Relaxed structures: amorphous SiO2/HfO2 with an oxide layer of 75% Zr and 25% Ba

Each slab has the added oxide between SiO2 below and HfO2 above. Learned potentials melted, quenched and relaxed it. DFT then relaxed only its middle, for up to 12 steps.

A slab (Ba2Hf24O110Si24Zr6), relaxed in r2SCAN:
166
Lattice="10.5 0 0 0 10.5 0 0 0 30" pbc="T T F"
O 8.393 4.509 5.466
O 8.244 7.063 5.456
O 7.973 9.884 5.54
O 0.347 5.81 5.677
O 7.394 2.097 5.808
O 5.726 4.216 5.941
O 3.001 4.612 5.97
Si 9.213 5.822 5.992
O 9.852 1.128 6.144
Si 7.237 3.66 6.244
Si 8.248 0.815 6.316
Si 8.273 8.459 6.297
O 0.649 3.451 6.387
Si 1.443 4.853 6.48
O 4.195 2.248 6.577
Si 4.308 3.884 6.664
O 9.821 8.393 6.734
Si 0.405 1.994 7.024
O 1.873 1.411 7.275
O 1.326 9.439 7.544
O 9.158 5.789 7.619
Si 3.43 1.327 7.664
O 7.431 8.527 7.712
O 3.8 10.243 7.769
O 7.784 0.582 7.87
O 7.485 3.846 7.857
O 1.698 5.361 8.011
Si 0.031 8.687 8.137
O 4.382 4.26 8.268
O 3.086 7.684 8.331
O 10.147 2.132 8.419
Si 2.68 9.255 8.392
Si 8.338 4.94 8.715
Si 7.905 9.722 8.751
Si 1.965 6.646 8.95
O 0.535 7.417 9.007
O 3.798 1.893 9.137
O 9.495 9.501 9.081
Si 4.27 3.374 9.639
O 9.438 4.192 9.684
O 7.565 5.955 9.684
Si 9.556 2.569 9.878
O 2.537 9.364 10.046
O 7.099 9.513 10.113
O 5.763 3.307 10.157
O 8.043 2.21 10.386
O 2.613 6.65 10.427
O 4.842 8.251 10.474
O 3.34 3.972 10.841
Si 3.279 8.115 10.825
O 10.476 1.896 11.043
Si 6.254 8.606 11.15
Si 6.891 3.009 11.244
Si 7.769 5.928 11.302
O 6.812 7.182 11.742
O 7.368 4.456 11.828
O 9.191 6.259 11.968
Si 3.181 4.449 12.403
Si 10.188 1.27 12.54
O 6.29 2.196 12.469
O 3.166 8.05 12.451
O 6.126 9.456 12.502
O 1.932 5.559 12.604
O 8.673 0.745 12.805
O 0.611 0.038 13.063
O 4.449 5.151 13.18
Si 2.225 7.006 13.29
Zr 6.753 0.568 13.491
O 2.851 3.323 13.508
O 0.775 7.688 13.492
O 10.484 2.557 13.555
Zr 9.666 6.363 13.889
Ba 5.541 7.536 14.326
O 4.832 0.475 14.418
O 8.945 8.091 14.586
O 2.936 6.746 14.737
Zr 0.078 9.452 14.669
O 8.091 5.5 14.756
Hf 3.839 4.207 15.045
Si 10.048 2.387 15.092
O 8.454 2.646 15.222
O 7.356 10.472 15.33
O 5.477 2.846 15.392
O 10.137 0.816 15.603
Si 4.607 1.416 15.667
O 1.562 8.899 15.787
Hf 7.142 4.1 15.919
O 5.385 5.342 15.928
O 0.04 6.432 15.949
O 3.206 2.24 15.955
O 0.324 3.2 16.235
Hf 1.855 7.049 16.488
O 2.617 4.796 16.586
Zr 8.545 7.294 16.705
O 6.607 7.854 16.73
Zr 8.316 0.733 16.805
O 5.043 0.723 17.079
O 9.482 9.285 17.056
O 7.65 5.428 17.313
O 7.326 2.493 17.399
Hf 1.916 2.992 17.423
O 3.935 7.595 17.591
Hf 5.52 6.098 17.897
O 1.754 0.868 18.272
O 1.362 7.914 18.323
Zr 5.351 9.361 18.367
O 7.199 10.281 18.45
Hf 5.674 2.344 18.603
O 9.074 7.04 18.632
Hf 0.275 9.929 18.597
O 9.449 1.054 18.743
O 5.853 4.294 18.653
O 3.568 2.775 18.925
O 1.18 3.971 19.001
O 6.222 7.55 19.201
Ba 8.881 4.092 19.307
O 3.878 5.693 19.31
Hf 2.906 7.455 19.496
O 4.978 0.676 19.582
O 3.814 9.187 19.708
Hf 2.958 0.753 19.958
Hf 8.092 7.833 20.109
Hf 7.918 0.472 20.218
O 6.979 2.276 20.158
O 9.426 9.484 20.182
Hf 2.691 4.169 20.284
O 1.4 9.848 20.38
O 1.825 6.12 20.639
O 2.088 2.252 20.991
O 6.933 9.276 20.979
O 7.649 6.521 21.506
O 9.912 7.621 21.706
O 9.524 3.654 21.9
O 4.304 4.101 22.033
O 6.935 0.719 22.142
Hf 0.229 9.631 22.107
O 4.321 0.721 22.193
O 9.642 0.824 22.171
O 6.832 4.166 22.152
O 4.371 7.571 22.157
O 1.55 4.194 22.376
Hf 0.88 6.19 22.359
Hf 5.811 2.447 22.529
Hf 0.479 2.392 22.636
Hf 5.917 5.981 22.559
O 1.622 0.535 22.7
O 1.643 8.138 22.906
Hf 5.718 9.66 22.872
Hf 8.493 7.402 23.23
O 6.517 7.929 23.36
Hf 8.404 4.094 23.554
O 9.796 5.827 23.566
Hf 8.271 0.781 23.707
Hf 3.097 4.197 23.678
O 9.232 9.302 23.669
Hf 3.197 0.917 23.84
Hf 3.338 7.543 23.815
O 7.165 2.533 24.037
O 4.444 2.518 24.069
O 4.523 5.809 24.078
O 7.366 5.768 24.056
O 2.068 5.952 24.12
O 1.967 2.526 24.241
O 9.64 2.451 24.188
O 3.898 9.498 24.264
O 6.655 10.338 24.447

A slab (Ba2Hf24O110Si24Zr6), relaxed in r2SCAN:
166
Lattice="10.5 0 0 0 10.5 0 0 0 29" pbc="T T F"
O 4.413 2.258 5.179
O 3.94 5.146 5.229
O 2.058 3.404 5.368
O 4.41 7.723 5.483
O 2.868 0.084 5.64
O 1.858 6.798 5.638
O 5.436 10.142 5.57
Si 3.628 3.621 5.713
O 9.622 7.086 5.687
O 7.02 7.79 5.845
Si 4.308 0.776 5.928
O 0.536 1.276 5.876
Si 3.434 6.524 5.965
Si 5.616 8.594 6.134
O 0.703 9.109 6.057
O 10.113 3.799 6.208
Si 0.883 2.815 6.297
O 7.891 5.193 6.318
Si 0.564 7.515 6.315
Si 8.194 6.815 6.439
Si 1.424 10.497 6.376
O 8.135 2.381 7.03
Si 8.693 3.921 6.982
O 3.928 3.719 7.302
O 4.317 1.161 7.519
O 3.536 6.479 7.575
O 1.507 2.741 7.813
O 5.439 8.671 7.751
O 0.491 7.145 7.911
O 1.609 0.13 7.998
O 6.822 0.281 8.047
O 8.406 7.182 8.019
Si 7.302 1.797 8.314
Si 4.563 2.6 8.256
O 6.127 2.892 8.354
O 8.848 4.271 8.543
Si 1.221 1.483 8.8
Si 6.03 9.64 8.901
Si 9.74 7.282 8.958
O 10.092 1.139 9.062
Si 4.098 6.32 9.084
O 5.705 6.022 9.294
O 3.988 2.515 9.719
O 7.914 2.055 9.79
O 7.009 8.721 9.809
O 9.655 8.671 9.764
O 3.393 5.053 9.868
O 3.629 7.615 9.946
O 4.776 10 9.895
Si 9.271 4.65 10.051
O 9.896 6.165 10.053
O 1.657 1.763 10.319
Si 9.194 1.268 10.39
Si 3.975 3.747 10.742
Si 6.323 5.418 10.686
Si 8.333 8.943 10.68
O 10.424 3.92 10.834
O 7.848 4.902 10.789
Si 3.904 8.979 10.855
O 5.502 4.102 11.126
O 8.365 10.494 11.06
O 2.477 9.375 11.495
Ba 1.595 6.175 11.604
O 9.763 1.722 11.809
O 6.204 6.439 11.919
O 3.131 3.462 12.032
O 8.397 8.081 12.022
O 4.83 8.591 12.123
Zr 1.13 2.695 12.195
Si 5.13 7.207 12.915
O 3.872 6.212 13.069
O 0.357 7.774 13.065
Si 9.364 8.3 13.338
Zr 1.477 9.622 13.286
Zr 8.331 1.034 13.409
O 6.527 1.726 13.367
O 1.32 4.323 13.352
O 1.581 1.162 13.55
O 9.716 9.881 13.495
Ba 7.207 4.424 13.698
O 9.189 2.662 14.137
O 5.934 7.581 14.249
Hf 3.231 4.542 14.372
O 4.9 3.535 14.584
O 8.569 7.669 14.552
O 2.396 8.913 14.768
O 7.742 0.729 15.358
O 4.025 0.867 15.366
Zr 5.757 1.788 15.39
Si 7.142 7.479 15.369
Zr 2.18 1.432 15.732
O 2.294 3.335 15.697
O 3.485 5.886 15.805
O 7.216 5.924 15.766
O 0.11 0.842 15.975
Hf 9.036 2.209 16.105
O 7.178 3.238 16.162
O 6.994 8.619 16.466
Hf 2.617 7.74 16.589
O 1.268 8.927 17.317
O 9.461 3.661 17.413
O 5.889 0.906 17.487
Hf 7.332 4.829 17.543
O 1.65 6.181 17.473
O 1.873 1.158 17.738
O 8.792 1.053 17.817
Hf 0.172 10.393 17.845
O 4.582 3.285 17.945
Zr 3.593 5.047 17.858
O 5.603 5.76 17.854
O 8.903 6.09 17.878
O 4.051 7.909 17.866
Hf 7.298 9.993 17.943
Hf 0.253 5.035 18.407
O 9.181 9.081 18.405
O 2.05 3.935 18.576
O 7.167 3.373 19.053
Hf 5.438 2.002 19.173
O 6.782 8.611 19.247
Hf 5.318 7.157 19.314
Hf 8.703 7.379 19.427
Hf 1.81 2.192 19.457
Hf 8.825 2.321 19.455
O 0.152 0.844 19.735
O 10.469 3.439 19.747
O 7.165 0.845 19.813
O 3.631 1.281 19.835
O 3.779 5.886 19.756
O 7.125 6.142 19.856
O 10.418 6.293 19.88
O 1.841 2.093 21.499
O 5.342 2.091 21.497
O 8.843 2.09 21.497
O 1.841 7.343 21.507
O 5.341 7.341 21.502
O 8.846 7.34 21.505
O 1.844 4.817 21.699
O 5.342 4.817 21.698
O 8.845 4.815 21.697
O 1.844 10.066 21.696
O 5.344 10.065 21.694
O 8.848 10.064 21.697
Hf 0.095 0.68 21.983
Hf 3.594 0.68 21.982
Hf 7.096 0.678 21.981
Hf 0.094 5.931 21.991
Hf 3.593 5.932 21.99
Hf 7.095 5.929 21.988
Hf 1.843 3.344 23.085
Hf 5.343 3.341 23.083
Hf 8.844 3.341 23.083
Hf 1.844 8.596 23.089
Hf 5.344 8.594 23.086
Hf 8.846 8.593 23.087
O 0.091 2.048 23.456
O 3.596 2.049 23.453
O 7.094 2.049 23.451
O 0.094 4.489 23.513
O 3.592 4.49 23.513
O 7.094 4.49 23.511
O 0.092 7.298 23.465
O 3.599 7.3 23.462
O 7.091 7.301 23.456
O 0.096 9.74 23.512
O 3.593 9.742 23.509
O 7.096 9.742 23.508

A slab (Ba2Hf24O110Si24Zr6), relaxed in r2SCAN:
166
Lattice="10.5 0 0 0 10.5 0 0 0 30" pbc="T T F"
O 0.461 9.756 5.478
O 0.655 1.933 5.583
O 9.621 7.134 5.673
O 3.019 0.403 5.911
O 9.746 4.379 5.977
Si 1.363 0.512 6.087
Si 9.87 8.713 6.172
O 8.379 9.39 6.161
Si 10.28 2.947 6.568
Si 9.252 5.818 6.621
O 5.738 10.232 6.591
O 7.651 5.815 7.026
O 3.642 8.702 7.029
Si 4.124 10.233 6.968
O 8.962 2.128 7.106
O 4.944 6.432 7.104
Si 7.14 9.61 7.218
O 2.16 6.698 7.567
O 0.056 8.493 7.624
O 1.25 0.537 7.704
Si 3.674 7.267 7.74
Si 6.43 6.566 7.819
O 0.745 3.134 7.884
O 6.796 8.162 7.882
O 10.139 5.967 7.977
Si 0.728 7.141 8.22
O 7.773 0.113 8.332
O 4.055 0.388 8.462
Si 8.644 1.46 8.558
Si 0.999 1.764 8.74
O 6.143 5.999 9.341
O 3.961 7.389 9.335
O 10.045 1.37 9.398
O 7.621 2.409 9.485
O 2.301 1.986 9.649
Si 3.737 1.226 9.771
O 0.895 7.333 9.787
O 4.956 2.252 9.92
Si 5.215 6.911 10.321
Si 6.418 2.506 10.578
O 6.132 8.111 10.904
O 3.642 0.186 10.994
Si 1.218 7.272 11.342
O 6.188 3.913 11.37
O 4.77 6.05 11.613
O 2.279 8.492 11.621
O 1.746 5.796 11.748
O 1.192 0.534 11.805
O 6.68 1.439 11.76
Si 2.492 10.077 11.949
O 8.073 9.642 11.989
O 0.951 3.228 12.158
O 3.515 3.902 12.226
O 10.346 7.555 12.166
Si 5.005 4.576 12.261
Si 6.72 8.723 12.287
Si 1.998 4.417 12.568
Si 0.704 1.738 12.803
O 5.591 9.795 12.773
O 9.583 1.468 12.87
Si 8.762 0.088 13.123
Si 6.044 0.811 13.113
O 6.976 7.74 13.52
O 2.922 10.163 13.487
Si 10.353 8.032 13.71
O 4.919 1.685 13.78
O 5.414 4.466 13.848
O 9.842 9.608 13.838
O 7.456 0.614 14.065
O 1.466 1.712 14.239
O 1.849 4.672 14.171
O 1.364 8.05 14.241
O 4.002 6.644 14.459
Hf 3.292 8.436 14.597
O 9.529 7.16 14.754
O 7.674 5.297 14.915
Zr 3.35 1.286 15.048
Si 6.403 4.396 15.161
O 4.512 9.984 15.317
Zr 3.405 5.06 15.467
Zr 7.532 7.397 15.465
O 6.761 2.961 15.829
O 3.869 3.057 15.942
Ba 10.065 4.685 15.91
O 8.101 9.253 15.939
Zr 7.441 0.522 16.437
O 5.437 5.068 16.401
Ba 0.312 9.544 16.435
O 2.751 8.534 16.468
O 5.781 7.874 16.746
O 9.154 1.268 16.901
O 2.641 0.693 16.966
O 2.463 5.71 17.033
O 5.549 0.973 17.123
O 8.502 6.49 17.136
Zr 4.277 9.604 17.283
Zr 5.457 2.954 17.53
Hf 5.577 6.521 18.244
O 7.628 10.168 18.529
O 0.279 5.335 18.576
O 0.419 0.083 18.727
O 7.381 2.355 18.707
O 3.701 2.821 18.667
O 0.391 7.874 18.733
O 3.933 7.97 18.685
O 0.393 2.571 18.782
O 6.295 4.622 18.762
Hf 2.088 6.46 18.903
Hf 9.152 1.246 19.009
Hf 2.179 1.28 18.996
Hf 9.192 6.626 18.958
O 4.012 0.094 19.103
O 7.149 7.303 19.227
O 4.04 5.647 19.338
Hf 7.315 3.667 20.228
Hf 0.244 3.969 20.194
O 8.868 5.039 20.173
Hf 7.463 9.076 20.231
Hf 3.693 3.934 20.347
Hf 0.358 9.274 20.309
O 1.923 5.116 20.421
Hf 3.689 9.122 20.387
O 2.037 10.427 20.58
O 9.119 10.39 20.563
O 2.1 2.625 20.747
O 9.086 2.582 20.734
O 2.076 7.848 20.72
O 9.135 7.884 20.713
O 5.496 2.968 20.847
O 5.576 8.527 20.835
O 3.81 3.886 22.447
O 7.312 3.887 22.448
O 0.316 9.138 22.444
O 3.813 9.137 22.445
O 7.316 9.138 22.444
O 0.313 3.885 22.45
O 0.312 1.358 22.644
O 3.812 1.359 22.64
O 7.315 1.361 22.642
O 0.31 6.61 22.644
O 3.813 6.61 22.643
O 7.311 6.609 22.642
Hf 2.062 2.474 22.932
Hf 5.563 2.474 22.929
Hf 9.064 2.475 22.933
Hf 2.062 7.723 22.928
Hf 5.562 7.725 22.929
Hf 9.06 7.723 22.93
Hf 0.311 5.137 24.034
Hf 3.812 5.137 24.032
Hf 7.31 5.137 24.032
Hf 0.312 10.385 24.031
Hf 3.812 10.388 24.03
Hf 7.313 10.388 24.03
O 2.062 3.842 24.405
O 5.562 3.841 24.402
O 9.063 3.843 24.405
O 2.062 9.092 24.399
O 5.565 9.093 24.4
O 9.063 9.092 24.401
O 2.063 1.033 24.457
O 5.562 1.034 24.454
O 9.062 1.034 24.459
O 2.062 6.283 24.455
O 5.562 6.283 24.457
O 9.058 6.283 24.458

A slab (Ba2Hf24O110Si24Zr6), relaxed in r2SCAN:
166
Lattice="10.5 0 0 0 10.5 0 0 0 30" pbc="T T F"
O 3.448 8.718 5.468
O 0.634 7.739 5.623
O 6.03 9.548 5.598
O 8.596 8.468 5.957
O 4.009 0.845 6.065
O 7.993 0.663 6.23
Si 2.166 7.961 6.194
Si 4.506 9.771 6.179
O 9.42 3.087 6.348
O 9.349 5.873 6.44
O 2.666 6.396 6.42
Si 7.485 9.611 6.371
O 3.148 3.468 6.532
Si 9.773 7.464 6.512
O 10.472 0.589 6.614
Si 9.185 1.55 6.908
Si 3.411 1.947 7.127
Si 2.521 4.906 7.128
Si 9.834 4.478 7.153
O 0.948 4.583 7.302
O 1.863 9.152 7.309
Si 1.078 0.036 7.67
O 2.069 1.305 7.785
O 4.611 9.432 7.777
O 7.209 9.273 7.934
O 10.144 7.732 8.089
O 4.399 2.02 8.425
O 8.902 1.745 8.508
O 3.348 5.159 8.486
O 9.188 4.302 8.642
Si 5.838 8.989 8.732
O 0.243 10.16 9.01
O 5.655 7.423 9.12
O 5.835 4.556 9.236
Si 10.049 8.716 9.406
Si 9.361 2.953 9.546
Si 5.079 3.059 9.51
Si 5.652 6.033 9.989
O 6.033 9.923 10.022
Si 3.159 4.903 10.141
O 8.635 9.156 10.129
O 0.306 2.719 10.23
O 6.053 2.145 10.378
O 3.851 3.481 10.437
O 0.188 7.674 10.482
O 4.169 6.051 10.705
O 8.378 3.121 10.794
O 1.762 4.702 10.908
Si 7.388 9.822 10.912
O 6.799 6.22 11.115
Si 7.225 2.246 11.464
Si 1.137 3.279 11.548
O 7.722 0.701 11.671
O 2.208 2.123 11.96
O 6.831 8.776 12.046
Si 10.332 7.615 12.063
O 3.806 10.41 12.313
Si 7.218 7.164 12.377
O 8.824 7.163 12.434
O 0.11 9.17 12.463
O 6.798 2.945 12.841
O 0.259 3.633 12.851
O 0.799 6.666 12.926
Si 2.952 1.114 13.008
Zr 4.683 8.73 13.099
O 3.252 7.425 13.444
O 6.194 7.067 13.596
O 1.723 0.373 13.837
Si 0.59 9.726 13.889
O 3.805 1.946 14.117
Si 1.834 7.093 14.119
Si 7.386 3.541 14.245
O 8.339 4.843 14.261
O 8.536 2.423 14.735
O 4.702 9.564 14.736
O 9.848 10.314 14.668
Zr 10.127 3.771 14.78
O 1.223 8.484 14.766
O 6.142 3.795 15.225
O 1.824 5.909 15.208
O 1.307 3.008 15.608
Zr 8.217 0.438 15.672
Hf 4.688 2.462 15.798
O 6.316 1.191 15.902
O 7.263 9.21 16.131
Ba 6.45 6.328 16.221
Zr 5.409 9.821 16.599
Ba 1.384 0.52 16.719
Hf 1.82 4.645 16.718
O 3.809 4.029 16.801
O 10.167 4.612 16.754
O 4.019 0.941 17.005
O 4.539 8.039 17.027
O 9.334 0.92 17.112
O 2.368 5.584 18.437
O 7.874 6.414 18.576
O 2.728 2.629 18.792
O 0.1 2.69 18.826
O 5.295 2.7 18.85
O 8.061 2.732 18.758
O 0.108 9.625 18.826
O 2.848 9.757 18.782
O 5.391 9.814 18.771
Zr 9.341 4.409 18.913
O 5.082 6.127 18.87
O 10.397 6.282 18.93
O 8.085 9.675 18.908
Hf 4.115 8.054 18.992
Hf 3.984 4.337 19.11
Hf 3.985 1.006 19.191
Zr 9.211 0.982 19.16
Hf 9.207 7.961 19.274
O 2.521 7.754 20.244
Hf 6.701 2.776 20.322
Hf 1.361 6.085 20.306
Hf 6.63 6.2 20.283
Hf 1.435 9.632 20.329
Hf 1.406 2.667 20.378
O 7.832 4.556 20.412
Hf 6.701 9.736 20.397
O 2.535 0.916 20.634
O 7.767 1.007 20.629
O 2.603 4.416 20.64
O 0.015 4.405 20.724
O 7.806 7.903 20.705
O 5.283 8.027 20.701
O 0.033 0.922 20.789
O 5.269 0.921 20.802
O 5.311 4.43 20.787
O 0.042 7.968 20.843
O 1.175 2.698 22.468
O 6.425 2.688 22.469
O 1.178 6.187 22.463
O 6.427 6.19 22.466
O 1.177 9.69 22.467
O 6.428 9.684 22.468
O 3.9 2.688 22.662
O 9.148 2.693 22.659
O 3.902 6.188 22.659
O 9.151 6.19 22.656
O 3.902 9.687 22.659
O 9.153 9.693 22.661
Hf 10.268 4.442 22.949
Hf 10.269 7.939 22.947
Hf 5.016 0.937 22.952
Hf 10.266 0.943 22.951
Hf 5.017 4.439 22.951
Hf 5.02 7.937 22.952
Hf 2.433 6.187 24.047
Hf 7.685 6.188 24.049
Hf 2.433 9.686 24.049
Hf 2.432 2.689 24.05
Hf 7.682 2.69 24.052
Hf 7.683 9.688 24.05
O 1.139 0.945 24.421
O 6.389 0.939 24.422
O 1.14 4.445 24.424
O 6.391 4.442 24.422
O 1.141 7.939 24.419
O 6.392 7.939 24.425
O 3.579 0.936 24.474
O 8.83 0.941 24.477
O 3.582 4.438 24.475
O 8.832 4.44 24.475
O 3.582 7.937 24.475
O 8.833 7.938 24.471

A slab (Ba2Hf24O110Si24Zr6), relaxed in r2SCAN:
166
Lattice="10.5 0 0 0 10.5 0 0 0 29" pbc="T T F"
O 6.463 9.793 5.101
O 0.962 0.732 5.154
O 8.982 10.395 5.161
O 8.366 7.775 5.338
O 3.79 0.089 5.382
O 9.45 2.54 5.402
O 7.145 3.904 5.481
O 9.337 5.275 5.711
Si 7.912 9.303 5.679
Si 9.97 1.032 5.762
O 4.889 5.607 5.785
O 4.597 8.189 5.829
Si 5.062 9.721 5.939
Si 2.286 0.317 6.018
O 4.737 3.018 6.024
Si 8.681 3.822 6.049
Si 5.747 4.28 6.216
Si 9.066 6.73 6.393
Si 4.341 6.861 6.69
O 0.046 7.358 6.723
O 1.889 9.407 6.73
O 2.49 1.681 6.892
O 2.732 6.909 7.035
Si 3.699 2.698 7.214
Si 1.471 7.931 7.287
O 7.829 9.237 7.313
O 9.979 0.842 7.378
O 5.452 10.163 7.478
O 8.748 3.639 7.669
O 8.011 6.479 7.653
O 3.157 4.156 7.755
O 6.177 4.528 7.767
O 5.326 6.929 7.999
O 4.516 2.015 8.433
O 0.675 4.201 8.393
Si 6.609 5.971 8.374
Si 6.807 9.943 8.368
O 7.674 0.788 8.744
Si 9.291 0.817 8.836
Si 9.735 3.689 8.922
O 1.264 8.147 8.857
Si 2.17 4.159 9.08
O 9.743 2.193 9.594
O 9.762 9.912 9.565
O 6.348 9.392 9.815
O 2.547 2.728 9.86
O 9.152 4.854 9.877
Si 4.153 2.282 9.989
O 6.705 5.909 9.973
Si 0.273 8.709 9.961
O 2.331 5.383 10.117
O 10.072 7.384 10.622
O 4.899 1.069 10.738
O 3.863 9.381 10.668
O 4.701 3.514 10.893
Si 5.321 10.016 10.939
Si 9.563 5.865 11.052
O 1.201 9.366 11.107
Si 6.695 6.055 11.594
Si 2.707 9.233 11.752
O 0.181 5.052 11.884
O 8.292 6.211 11.999
O 5.695 7.188 12.041
Zr 2.122 5.949 12.053
O 2.9 7.713 12.235
Si 4.856 3.931 12.439
O 6.303 4.678 12.409
O 5.877 9.811 12.425
O 3.547 4.829 12.898
O 2.626 10.269 12.964
Ba 10.315 9.157 13.415
O 0.836 6.714 13.564
O 4.868 2.963 13.74
Zr 5.583 8.299 13.771
O 9.589 3.284 13.876
O 8.694 0.757 13.983
Zr 10.474 5.103 14.28
O 0.846 1.126 14.375
O 6.825 6.67 14.432
Si 9.898 1.805 14.471
O 4.077 9.043 14.801
O 1.593 4.343 14.95
Zr 2.719 10.465 14.991
Ba 7.083 3.909 15.122
Zr 3.424 3.721 15.159
O 6.758 9.073 15.308
O 9.212 8.91 15.74
O 1.405 9.167 15.721
Zr 7.826 0.221 15.791
O 4.59 5.151 15.791
O 9.239 5.718 15.784
O 3.528 1.736 15.85
Hf 7.803 7.364 15.948
O 9.369 1.875 16.035
O 6.276 1.233 16.476
Hf 0.147 8.874 17.21
O 6.492 6.706 17.336
O 3.374 3.7 17.536
O 0.962 6.94 17.457
O 0.773 0.385 17.613
O 5.873 3.664 17.616
O 8.621 0.107 17.72
Hf 4.685 1.931 17.659
O 0.613 3.678 17.669
O 8.598 3.743 17.817
Hf 4.794 5.447 17.828
O 8.955 7.335 17.832
O 3.769 10.326 17.757
O 3.869 7.471 17.894
Hf 9.944 1.992 18.021
Hf 9.97 5.422 17.972
Si 4.387 8.945 18.407
O 5.978 9.055 18.742
Hf 2.053 3.676 19.148
Hf 2.029 0.259 19.21
O 6.102 1.717 19.207
Hf 7.179 3.619 19.204
Hf 2.073 7.093 19.169
Hf 7.438 7.125 19.198
O 1.04 8.894 19.155
Hf 7.377 0.118 19.28
O 6.134 5.419 19.443
O 3.413 1.904 19.478
O 0.891 1.959 19.541
O 0.885 5.433 19.481
O 3.416 5.407 19.534
O 8.682 5.494 19.649
O 8.633 1.877 19.67
O 8.386 8.902 19.802
O 3.475 8.967 19.774
O 7.48 0.174 21.336
O 7.48 3.67 21.337
O 2.23 7.156 21.35
O 7.482 7.168 21.334
O 2.227 0.168 21.351
O 2.227 3.657 21.357
O 4.75 0.17 21.534
O 10.005 0.17 21.546
O 4.752 3.668 21.54
O 10.005 3.668 21.549
O 4.753 7.166 21.53
O 10.008 7.17 21.541
Hf 3.632 1.918 21.836
Hf 8.889 1.92 21.828
Hf 3.635 5.416 21.835
Hf 8.89 5.42 21.824
Hf 3.637 8.916 21.827
Hf 8.892 8.92 21.825
Hf 0.972 0.166 22.937
Hf 6.221 0.17 22.919
Hf 0.97 3.665 22.941
Hf 6.224 3.67 22.921
Hf 0.972 7.165 22.935
Hf 6.223 7.169 22.916
O 2.263 1.91 23.314
O 7.511 1.923 23.293
O 2.263 5.414 23.309
O 7.512 5.424 23.288
O 2.264 8.911 23.298
O 5.072 8.92 23.349
O 7.511 8.92 23.286
O 5.072 1.92 23.355
O 10.32 1.917 23.365
O 5.072 5.423 23.355
O 10.32 5.42 23.361
O 10.321 8.918 23.363
